Relaxed surfaces of Sr2InRuO6 (C2/m)

Miller indices refer to the conventional cell with roughly a = 9.9 Å, b = 5.7 Å, c = 5.8 Å, beta = 124.9°. A slab's termination, or an adsorbate's site, needn't be the most stable one. Unless it was free, the lattice is the bulk crystal's, which may come from another functional.

A (110) slab (6 In, 36 O, 6 Ru and 12 Sr atoms), relaxed in r2SCAN:
60
Lattice="5.7036 0 0 0.1722 9.8826 0 0 0 29.2765" pbc="T T F"
In 0.026 0.051 7.743
O 1.81 0.473 8.78
O 4.555 1.237 8.997
O 2.562 3.216 8.988
O 4.558 5.695 8.973
O 1.596 6.175 9.019
O 5.511 8.277 8.975
Sr 5.749 3.375 9.08
Sr 3.037 8.166 9.187
Ru 2.865 1.67 9.919
Ru 5.809 6.549 9.925
O 1.284 2.068 11.035
O 0.38 4.922 11.009
O 3.153 0.002 11.075
Sr 2.932 4.929 11.09
O 4.034 2.667 11.201
O 4.396 7.104 11.19
O 1.342 7.58 11.206
Sr 5.85 9.828 11.192
In 0.067 3.263 12.355
In 3.003 8.261 12.401
O 1.859 3.946 13.269
Sr 2.936 1.648 13.393
Sr 0.162 6.59 13.41
O 4.778 8.903 13.39
O 4.53 4.489 13.555
O 2.7 6.576 13.642
O 1.76 9.447 13.645
O 5.474 1.645 13.694
Ru 2.932 4.891 14.594
Ru 5.866 9.848 14.684
O 3.151 3.211 15.584
O 1.335 5.293 15.632
O 0.395 8.164 15.636
O 4.095 0.367 15.722
Sr 5.689 3.209 15.884
O 4.021 5.836 15.887
Sr 2.932 8.149 15.867
O 1.063 0.91 16.009
In 2.855 1.594 16.922
In 5.795 6.478 16.876
O 4.592 2.189 18.076
Sr 2.948 4.91 18.085
O 1.753 7.159 18.071
O 4.402 7.635 18.087
O 1.638 2.788 18.243
O 5.472 4.854 18.202
Sr 5.866 9.81 18.187
O 2.715 9.817 18.269
Ru 0.057 3.187 19.358
Ru 2.989 8.19 19.352
Sr 5.761 6.572 20.091
Sr 2.876 1.481 20.198
O 0.36 1.64 20.29
O 4.07 3.62 20.28
O 3.286 6.462 20.303
O 1.498 8.564 20.258
O 4.24 9.043 20.304
O 1.112 4.383 20.498
In 2.896 4.805 21.534

A (110) slab (6 In, 36 O, 6 Ru and 12 Sr atoms), relaxed in r2SCAN with the first 20 atoms held:
60
Lattice="5.7036 0 0 0.1722 9.8826 0 0 0 28.267" pbc="T T F"
O 1.736 0.732 12.325
O 4.674 5.673 12.325
O 4.44 1.225 12.53
Sr 0.086 3.319 12.466
O 1.674 6.166 12.53
Sr 3.024 8.26 12.466
O 2.663 3.341 12.706
O 5.601 8.282 12.706
Ru 2.878 1.633 13.629
Ru 5.816 6.574 13.629
O 0.327 4.867 14.552
O 3.265 9.808 14.552
O 1.316 2.041 14.728
O 4.254 6.983 14.728
Sr 2.904 4.889 14.792
Sr 5.842 9.83 14.792
O 4.019 2.534 14.932
O 1.254 7.476 14.932
In 5.755 3.266 15.942
In 2.99 8.207 15.942
O 4.42 2.314 7.913
O 1.654 7.256 7.913
O 1.479 2.852 8.049
O 5.311 4.832 8.041
Sr 2.814 4.93 8.032
O 4.417 7.793 8.049
O 2.546 9.774 8.041
Sr 5.753 9.871 8.032
Ru 5.645 3.227 8.864
Ru 2.879 8.168 8.864
O 0.303 1.512 9.917
O 3.241 6.453 9.917
Sr 2.825 1.57 10.048
Sr 5.763 6.511 10.048
O 1.271 4.258 10.181
O 4.209 9.199 10.181
O 4.361 3.643 10.251
O 1.595 8.585 10.251
In 2.922 4.926 11.323
In 5.86 9.867 11.323
Sr 2.891 1.641 17.101
O 1.744 3.922 17.111
Sr 0.126 6.582 17.101
O 4.682 8.863 17.111
O 4.483 4.446 17.204
O 1.717 9.387 17.204
O 5.437 1.61 17.272
O 2.671 6.551 17.272
Ru 2.946 4.932 18.355
Ru 0.181 9.873 18.355
Sr 0.057 3.283 19.147
Sr 2.995 8.225 19.147
O 4.115 0.436 19.348
O 3.251 3.271 19.327
O 1.349 5.377 19.348
O 0.485 8.212 19.327
O 1.207 1.062 19.435
O 4.145 6.004 19.435
In 2.896 1.617 20.659
In 0.131 6.558 20.659

A (11-1) slab (4 In, 24 O, 4 Ru and 8 Sr atoms), relaxed in r2SCAN with the first 17 atoms held:
40
Lattice="5.6626 0 0 0.0522 5.7033 0 0 0 29.9189" pbc="T T F"
Ru 0.02 0.06 12.037
O 1.615 1.187 12.022
In 2.877 2.912 12.037
O 4.139 4.636 12.052
O 4.563 1.632 12.338
Sr 2.848 0.06 14.025
O 0.301 5.547 13.964
Sr 0.068 2.972 14.085
O 2.667 3.188 14.146
O 4.016 1.4 15.773
In 0.039 0.12 16.073
O 1.301 1.845 16.089
Ru 2.896 2.972 16.073
O 4.492 4.099 16.058
O 1.777 4.544 16.374
O 3.126 2.755 18.001
Sr 0.062 2.972 18.062
O 4.219 1.528 7.661
In 0.022 0.009 8.007
O 1.51 1.512 8.114
Ru 2.928 2.816 8.126
O 4.24 4.236 8.145
O 1.55 4.216 8.319
Sr 0.057 2.84 9.893
O 3.153 2.582 9.952
Sr 2.879 5.692 9.958
O 5.458 0.296 10.115
O 1.199 4.183 11.697
Sr 2.909 0.188 18.076
O 5.536 0.387 18.175
O 1.208 4.273 19.864
Ru 0.068 0.175 20.127
O 1.686 1.265 20.111
O 4.173 4.77 20.076
In 2.941 3.017 20.15
O 4.651 1.773 20.368
Sr 2.896 0.108 21.936
Sr 0.243 3.15 21.943
O 0.247 5.683 22.053
O 2.729 3.25 22.237

A (100) slab (6 In, 36 O, 6 Ru and 12 Sr atoms), relaxed in r2SCAN with the first 20 atoms held:
60
Lattice="8.0739 0 0 0.1124 8.0731 0 0 0 25.8276" pbc="T T F"
O 4.055 2.083 11.7
O 2.139 4.026 11.7
O 8.148 6.12 11.7
O 6.232 8.062 11.7
Ru 4.064 4.008 12.029
In 8.101 4.008 12.029
In 4.121 8.045 12.029
Ru 8.157 8.045 12.029
O 8.054 1.897 12.358
O 5.989 3.99 12.358
O 4.073 5.933 12.358
O 2.009 8.027 12.358
O 3.746 3.694 13.93
O 7.839 7.731 13.93
Sr 1.973 1.946 14.041
Sr 6.071 2.006 14.017
Sr 2.09 6.042 14.017
Sr 6.066 5.982 14.041
O 4.298 0.257 14.128
O 0.317 4.294 14.128
O 2.106 0.034 7.792
O 0.039 2.11 7.815
O 6.199 4.07 7.792
O 4.132 6.146 7.815
In 4.071 4.02 8.026
In 8.164 8.057 8.026
Ru 8.054 3.972 8.125
Ru 4.074 8.008 8.125
O 4.052 1.909 8.301
O 1.957 4.019 8.313
O 8.145 5.946 8.301
O 6.05 8.056 8.313
Sr 2.056 2.025 9.908
Sr 6.013 1.952 9.948
O 7.795 3.74 9.95
Sr 2.032 5.989 9.948
Sr 6.149 6.062 9.908
O 3.815 7.776 9.95
O 0.285 0.27 10.123
O 4.379 4.306 10.123
O 0.218 2.107 15.82
O 6.132 3.785 15.777
O 4.311 6.143 15.82
O 2.152 7.822 15.777
Ru 3.962 0.014 16.062
In 3.983 4.031 16.07
Ru 8.056 4.051 16.062
In 8.077 8.067 16.07
O 5.875 0.274 16.336
O 3.674 1.917 16.272
O 1.895 4.31 16.336
O 7.768 5.954 16.272
Sr 1.777 2.023 17.849
Sr 5.936 2.223 17.85
Sr 5.87 6.06 17.849
Sr 1.955 6.259 17.85
O 7.863 3.795 17.969
O 3.882 7.832 17.969
O 0.25 0.118 18.145
O 4.343 4.154 18.145

A (11-2) slab (10 In, 60 O, 10 Ru and 20 Sr atoms), relaxed in r2SCAN with the first 34 atoms held:
100
Lattice="9.8392 0 0 3.3266 10.8256 0 0 0 27.4566" pbc="T T F"
Ru 8.241 0.512 11.944
Ru 9.904 5.924 11.944
O 9.689 1.735 12.413
O 11.352 7.148 12.413
Sr 4.989 1.507 12.595
Sr 6.653 6.92 12.595
O 5.915 3.942 12.743
O 7.578 9.355 12.743
O 10.81 4.476 12.89
O 12.473 9.888 12.89
In 1.703 2.486 13.168
In 3.366 7.899 13.168
O 2.436 0.497 13.445
O 4.099 5.91 13.445
O 7.33 1.031 13.592
O 8.994 6.444 13.592
Sr 8.256 3.466 13.74
Sr 9.919 8.879 13.74
O 3.557 3.237 13.922
O 5.22 8.65 13.922
Ru 5.004 4.461 14.391
Ru 6.668 9.874 14.391
O 4.789 0.272 14.861
O 6.452 5.685 14.861
Sr 0.09 0.044 15.043
Sr 1.753 5.457 15.043
O 1.015 2.479 15.191
O 2.678 7.891 15.191
O 5.91 3.012 15.338
O 7.573 8.425 15.338
In 6.642 1.023 15.615
In 8.306 6.436 15.615
O 9.039 4.447 15.893
O 10.702 9.86 15.893
O 8.739 1.441 7.855
O 10.402 6.854 7.855
O 4.331 1.529 7.96
Sr 5.097 4.498 7.964
O 5.995 6.942 7.96
Sr 6.76 9.91 7.964
In 1.728 5.368 8.294
In 3.391 10.781 8.294
O 2.51 3.518 8.381
O 4.173 8.931 8.381
O 7.373 4.071 8.785
O 9.036 9.484 8.785
Sr 6.578 1.024 8.86
Sr 8.242 6.437 8.86
O 1.871 0.768 9.005
O 3.535 6.181 9.005
Ru 3.309 2.018 9.463
Ru 4.973 7.431 9.463
Sr 9.703 2.859 9.967
Sr 11.366 8.272 9.967
O 4.725 3.234 10.079
O 6.388 8.647 10.079
O 10.748 5.344 10.31
O 12.411 10.757 10.31
O 4.074 0.566 10.521
O 5.738 5.979 10.521
In 6.633 4.002 10.7
In 8.296 9.415 10.7
O 7.335 1.974 11.034
O 8.998 7.386 11.034
O 2.276 2.561 11.103
O 3.94 7.974 11.103
Sr 3.269 4.949 11.275
Sr 4.933 10.362 11.275
O 8.429 4.729 11.582
O 10.092 10.142 11.582
Sr 3.333 2.042 16.061
O 4.106 5.023 16.072
Sr 4.996 7.455 16.061
O 5.769 10.436 16.072
O 8.452 1.77 16.432
O 10.116 7.182 16.432
Ru 9.92 2.983 16.931
Ru 11.583 8.396 16.931
Sr 6.761 3.989 17.363
O 1.563 4.217 17.395
Sr 8.425 9.402 17.363
O 3.226 9.629 17.395
O 5.942 0.988 17.699
O 7.605 6.401 17.699
O 0.867 1.453 17.952
In 3.423 4.986 18.016
O 2.53 6.866 17.952
In 5.087 10.399 18.016
O 4.398 3.08 18.24
O 6.061 8.492 18.24
O 8.947 3.524 18.448
O 10.611 8.937 18.448
Sr 8.3 0.527 18.547
Sr 9.964 5.94 18.547
O 3.628 0.21 18.913
O 5.291 5.622 18.913
Ru 4.857 1.533 19.184
Ru 6.52 6.946 19.184
O 6.034 1.588 20.418
O 7.697 7.002 20.418

A (010) slab (8 In, 48 O, 8 Ru and 16 Sr atoms), relaxed in r2SCAN with the first 32 atoms held:
80
Lattice="8.0003 0 0 0.1163 11.4968 0 0 0 26.6325" pbc="T T F"
In 0 0 11.899
Ru 4 0 11.899
O 5.906 0.428 11.899
Sr 2.017 2.832 11.899
Sr 6.042 2.917 11.899
O 2.153 5.32 11.899
In 0.058 5.748 11.899
Ru 4.058 5.748 11.899
O 5.964 6.176 11.899
Sr 2.075 8.58 11.899
Sr 6.1 8.665 11.899
O 2.211 11.069 11.899
O 3.685 1.361 13.263
O 4.373 4.387 13.263
O 3.743 7.11 13.263
O 4.432 10.135 13.263
O 0.344 1.513 13.369
O 7.714 4.236 13.369
O 0.402 7.261 13.369
O 7.772 9.984 13.369
Sr 2.012 0.042 14.734
O 6.124 2.446 14.734
Ru 0.029 2.874 14.734
In 4.029 2.874 14.734
O 1.935 3.302 14.734
Sr 6.046 5.706 14.734
Sr 2.071 5.791 14.734
O 6.182 8.195 14.734
Ru 0.087 8.623 14.734
In 4.087 8.623 14.734
O 1.993 9.051 14.734
Sr 6.104 11.454 14.734
O 0.227 1.438 7.825
O 7.82 4.301 7.825
O 0.286 7.186 7.825
O 7.878 10.05 7.825
Ru 0.028 2.87 8.898
Ru 0.086 8.619 8.898
O 2.049 3.269 9.047
O 2.108 9.018 9.047
O 6.009 2.474 9.059
O 6.067 8.223 9.059
Sr 6.281 0.025 9.163
In 4.029 2.872 9.167
Sr 1.775 5.718 9.163
Sr 6.339 5.773 9.163
In 4.087 8.62 9.167
Sr 1.833 11.466 9.163
O 3.613 1.296 10.462
O 0.251 1.501 10.46
O 7.812 4.25 10.457
O 4.435 4.451 10.461
O 3.671 7.044 10.462
O 0.309 7.249 10.46
O 7.87 9.999 10.457
O 4.493 10.2 10.461
O 3.778 1.374 16.172
O 0.416 1.578 16.17
O 7.653 4.171 16.172
O 4.275 4.372 16.175
O 3.837 7.122 16.172
O 0.474 7.327 16.17
O 7.711 9.92 16.172
O 4.334 10.121 16.175
In 0.001 0.003 17.466
Sr 5.749 2.849 17.47
Sr 2.313 2.905 17.469
In 0.059 5.751 17.466
Sr 5.807 8.598 17.47
Sr 2.371 8.653 17.469
O 6.021 0.4 17.573
O 2.038 5.353 17.585
O 6.079 6.148 17.573
O 2.096 11.102 17.585
Ru 4.001 0.004 17.735
Ru 4.059 5.752 17.734
O 3.802 1.436 18.808
O 4.267 4.321 18.808
O 3.86 7.185 18.808
O 4.326 10.07 18.808

A (31-2) slab (10 In, 60 O, 10 Ru and 20 Sr atoms), relaxed in r2SCAN with the first 34 atoms held:
100
Lattice="9.8155 0 0 -3.3347 10.9088 0 0 0 27.5745" pbc="T T F"
O 3.934 0.861 11.948
Sr 3.25 3.921 11.929
O 2.267 6.315 11.948
Sr 1.583 9.376 11.929
O 8.23 4.223 12.02
O 6.563 9.677 12.02
In -0.008 2.89 12.57
In -1.675 8.344 12.57
O 1.57 1.556 13.12
O -0.097 7.011 13.12
Sr 6.55 1.858 13.211
O 5.866 4.918 13.192
Sr 4.883 7.312 13.211
O 4.199 10.373 13.192
O 0.965 4.509 13.571
O -0.702 9.963 13.571
Ru 3.278 0.885 13.787
Ru 1.611 6.339 13.787
O 3.924 2.715 14.003
O 2.256 8.17 14.003
O 8.838 2.306 14.383
Sr 8.154 5.366 14.364
O 7.171 7.76 14.383
Sr 6.487 10.821 14.364
O 4.986 0.213 14.455
O 3.319 5.668 14.455
In 4.896 4.334 15.005
In 3.229 9.789 15.005
O 2.622 0.909 15.627
O 6.474 3.001 15.555
Sr 1.639 3.303 15.646
O 0.955 6.363 15.627
O 4.806 8.456 15.555
Sr -0.029 8.757 15.646
In 0.149 0.011 7.546
O 0.767 10.098 8.178
O 5.968 2.043 8.418
O -0.729 7.321 8.434
O 4.298 7.436 8.399
Sr 3.235 9.668 8.45
O -0.05 4.203 8.476
Sr 4.947 4.305 8.516
O 0.991 1.742 8.645
O -1.856 9.699 8.675
O 2.542 4.975 8.917
Ru 1.466 3.485 9.033
Ru -0.175 8.867 9.027
Sr 8.03 2.535 9.49
O 7.137 4.941 9.549
Sr 6.372 7.86 9.48
O 5.428 10.403 9.463
O 3.222 2.63 9.69
O 1.536 8.113 9.72
In 3.205 6.842 10.034
In 4.922 1.479 10.077
Sr -0.201 5.916 10.647
O 6.394 0.046 10.683
O 4.79 5.568 10.745
Sr 1.534 0.473 10.778
O 0.982 3.644 10.822
O -0.603 9.102 10.811
O 4.203 8.539 11.116
O 5.864 3.094 11.157
Ru 6.524 4.899 11.338
Ru 4.835 10.339 11.322
O 8.852 1.3 11.507
O 7.24 6.77 11.52
O 7.45 0.454 16.051
O 5.878 5.944 16.07
Ru 8.182 2.308 16.231
Ru 6.544 7.802 16.244
O -0.94 4.109 16.409
O -2.625 9.598 16.437
O 3.866 3.644 16.716
O 0.084 1.622 16.808
Sr 3.327 6.715 16.771
O 2.161 8.993 16.788
O -1.497 7.197 16.886
Sr 5.045 1.361 16.958
In 1.691 0.39 17.546
In -0.073 5.735 17.498
O 0.026 9.995 17.86
O 7.591 2.255 18.031
O 1.689 4.72 17.957
Sr 6.629 4.604 18.098
Sr 5.004 10.329 18.102
O 5.998 7.84 18.162
O 2.345 2.21 18.519
Ru 3.399 3.766 18.513
Ru 1.724 9.292 18.552
O 4.23 5.506 18.773
O 3.442 8.484 18.938
Sr -0.028 2.917 19.041
O 4.899 2.963 19.094
Sr -1.643 8.498 19.132
O 2.291 10.839 19.117
O -1.112 5.173 19.161
O -2.734 10.692 19.188
O 0.827 8.113 19.505
In 4.77 7.193 19.817
